Relaxed surfaces of Pd2TiSc (Fm-3m)

Miller indices refer to the conventional cell with roughly a = 6.5 Å. A slab's termination, or an adsorbate's site, needn't be the most stable one. Unless it was free, the lattice is the bulk crystal's, which may come from another functional.

A (110) slab (20 Pd, 10 Sc and 10 Ti atoms), relaxed in r2SCAN with the first 8 atoms held:
40
Lattice="7.8785 0 0 2.6262 7.4962 0 0 0 23.9974" pbc="T T F"
Ti 3.939 0 11.999
Pd 1.313 0.934 11.999
Sc 6.565 1.874 11.999
Pd 3.939 2.814 11.999
Ti 1.313 3.748 11.999
Pd 6.565 4.682 11.999
Sc 3.939 5.622 11.999
Pd 9.192 6.562 11.999
Sc 6.565 1.874 7.246
Sc 3.939 5.622 7.246
Ti 3.939 0 7.531
Ti 1.313 3.748 7.531
Pd 1.348 0.961 7.668
Pd 3.904 2.788 7.668
Pd 6.6 4.709 7.668
Pd 9.157 6.536 7.668
Pd 5.373 1.025 9.58
Pd 7.758 2.723 9.58
Pd 2.747 4.773 9.58
Pd 5.132 6.471 9.58
Ti 0 0 9.679
Ti 5.252 3.748 9.679
Sc 2.626 1.874 9.804
Sc 7.879 5.622 9.804
Sc 2.626 1.874 14.194
Sc 7.879 5.622 14.194
Ti 0 0 14.318
Ti 5.252 3.748 14.318
Pd 5.373 1.025 14.417
Pd 7.758 2.723 14.417
Pd 2.747 4.773 14.417
Pd 5.132 6.471 14.417
Pd 1.348 0.961 16.33
Pd 3.904 2.788 16.33
Pd 6.6 4.709 16.33
Pd 9.157 6.536 16.33
Ti 3.939 0 16.466
Ti 1.313 3.748 16.466
Sc 6.565 1.874 16.752
Sc 3.939 5.622 16.752

A (331) slab (32 Pd, 16 Sc and 16 Ti atoms), relaxed in r2SCAN with the first 22 atoms held:
64
Lattice="4.5487 0 0 0 19.9296 0 0 0 26.7535" pbc="T T F"
Pd 2.274 4.712 11.527
Pd 0 14.677 11.527
Sc 0 3.14 11.895
Sc 2.274 13.105 11.895
Pd 2.274 1.568 12.263
Pd 0 11.532 12.263
Ti 0 0 12.636
Ti 2.274 9.965 12.636
Pd 0 8.397 13.008
Pd 2.274 18.362 13.008
Sc 2.274 6.825 13.377
Sc 0 16.79 13.377
Pd 0 5.252 13.745
Pd 2.274 15.217 13.745
Ti 2.274 3.685 14.118
Ti 0 13.649 14.118
Pd 0 2.117 14.49
Pd 2.274 12.082 14.49
Sc 2.274 0.545 14.858
Sc 0 10.509 14.858
Pd 2.274 8.937 15.227
Pd 0 18.902 15.227
Sc 0 2.104 7.539
Pd 2.274 0.573 8.1
Pd 0 10.326 8.165
Ti 0 18.884 8.304
Ti 2.274 8.954 8.422
Sc 2.274 5.653 8.716
Sc 0 15.639 8.718
Pd 0 7.352 8.795
Pd 2.274 17.39 8.755
Pd 0 4.119 9.417
Pd 2.274 14.199 9.489
Ti 0 12.586 9.646
Ti 2.274 2.614 9.695
Pd 2.274 11.25 9.798
Pd 0 1.102 10.001
Sc 0 9.45 10.526
Sc 2.274 19.365 10.513
Pd 0 17.531 10.643
Pd 2.274 7.554 10.663
Ti 0 6.259 11.12
Ti 2.274 16.21 11.107
Ti 0 7.404 15.646
Ti 2.274 17.355 15.634
Pd 2.274 6.084 16.111
Pd 0 16.061 16.09
Sc 0 4.248 16.24
Sc 2.274 14.164 16.227
Pd 2.274 2.581 16.755
Pd 0 12.362 16.959
Ti 0 1.07 17.058
Ti 2.274 11.028 17.106
Pd 0 9.415 17.265
Pd 2.274 19.495 17.337
Pd 0 6.225 17.999
Sc 2.274 7.974 18.036
Pd 2.274 16.261 17.959
Sc 0 17.961 18.037
Ti 0 14.659 18.329
Ti 2.274 4.73 18.449
Pd 2.274 13.286 18.589
Pd 0 3.112 18.654
Sc 2.274 1.58 19.215

A (111) slab (16 Pd, 8 Sc and 8 Ti atoms), relaxed in r2SCAN:
32
Lattice="4.5487 0 0 0 7.8785 0 0 0 29.8923" pbc="T T F"
Sc 0 4.889 7.615
Pd 2.274 6.104 8.582
Pd 0 2.486 8.809
Ti 0 7.665 9.154
Ti 2.274 3.648 9.562
Pd 2.274 0.987 9.878
Pd 0 5.073 10.297
Sc 2.274 6.452 11.203
Sc 0 2.399 11.385
Pd 0 7.594 11.808
Pd 2.274 3.988 12.305
Ti 2.274 1.266 12.948
Ti 0 5.215 13.126
Pd 0 2.838 14.134
Pd 2.274 6.411 14.082
Sc 0 0.117 14.697
Sc 2.274 3.829 15.197
Pd 2.274 1.108 15.758
Pd 0 5.413 15.813
Ti 2.274 6.61 16.769
Ti 0 2.68 16.945
Pd 0 7.836 17.589
Pd 2.274 4.232 18.084
Sc 2.274 1.548 18.508
Sc 0 5.372 18.691
Pd 2.274 6.752 19.597
Pd 0 2.959 20.016
Ti 0 0.299 20.332
Ti 2.274 4.16 20.739
Pd 2.274 1.461 21.085
Pd 0 5.721 21.312
Sc 2.274 6.936 22.279

A (211) slab (32 Pd, 16 Sc and 16 Ti atoms), relaxed in r2SCAN with the first 32 atoms held:
64
Lattice="4.5487 0 0 0 22.4885 0 0 0 24.0916" pbc="T T F"
Ti 0 0 10.076
Pd 0 2.814 10.076
Sc 0 5.622 10.076
Pd 0 8.43 10.076
Ti 0 11.244 10.076
Pd 0 14.058 10.076
Sc 0 16.866 10.076
Pd 0 19.674 10.076
Sc 2.274 1.874 11.389
Pd 2.274 4.682 11.389
Ti 2.274 7.496 11.389
Pd 2.274 10.31 11.389
Sc 2.274 13.118 11.389
Pd 2.274 15.926 11.389
Ti 2.274 18.74 11.389
Pd 2.274 21.555 11.389
Pd 0 0.934 12.702
Ti 0 3.748 12.702
Pd 0 6.562 12.702
Sc 0 9.37 12.702
Pd 0 12.178 12.702
Ti 0 14.992 12.702
Pd 0 17.806 12.702
Sc 0 20.614 12.702
Ti 2.274 0 14.015
Pd 2.274 2.814 14.015
Sc 2.274 5.622 14.015
Pd 2.274 8.43 14.015
Ti 2.274 11.244 14.015
Pd 2.274 14.058 14.015
Sc 2.274 16.866 14.015
Pd 2.274 19.674 14.015
Sc 0 1.869 7.475
Sc 0 13.114 7.475
Ti 0 7.376 7.591
Ti 0 18.621 7.591
Pd 0 4.632 7.695
Pd 0 10.318 7.726
Pd 0 15.876 7.695
Pd 0 21.563 7.726
Ti 2.274 3.826 8.709
Sc 2.274 9.428 8.685
Ti 2.274 15.07 8.709
Sc 2.274 20.672 8.685
Pd 2.274 6.67 8.801
Pd 2.274 17.914 8.801
Pd 2.274 1.085 8.871
Pd 2.274 12.329 8.871
Pd 0 10.16 15.22
Pd 0 21.404 15.22
Pd 0 4.574 15.291
Pd 0 15.818 15.291
Sc 0 1.817 15.407
Ti 0 7.418 15.383
Sc 0 13.061 15.407
Ti 0 18.662 15.383
Pd 2.274 0.926 16.366
Pd 2.274 6.612 16.397
Pd 2.274 12.17 16.366
Pd 2.274 17.857 16.397
Ti 2.274 3.868 16.5
Ti 2.274 15.112 16.5
Sc 2.274 9.375 16.617
Sc 2.274 20.619 16.617
